Relaxed crystal structures

Y2Ru (Pnma), no spin, relaxed in r2SCAN:
{"group": "Pnma", "cell": {"a": 7.574, "b": 4.274, "c": 8.925}, "sites": [["Y", "4c", 0.0159, 0.25, 0.1661], ["Y", "4c", 0.151, 0.25, 0.5673], ["Ru", "4c", 0.254, 0.25, 0.8858]]}

Th2Ru (I4/mcm), relaxed in r2SCAN:
{"group": "I4/mcm", "cell": {"a": 7.028, "c": 6.185}, "sites": [["Ru", "4a", 0, 0, 0.25], ["Th", "8h", 0.1714, 0.6714, 0]]}

Th2Ru (I4/mcm), no spin, relaxed in r2SCAN:
{"group": "I4/mcm", "cell": {"a": 7.027, "c": 6.193}, "sites": [["Th", "8h", 0.1716, 0.6716, 0], ["Ru", "4a", 0, 0, 0.25]]}
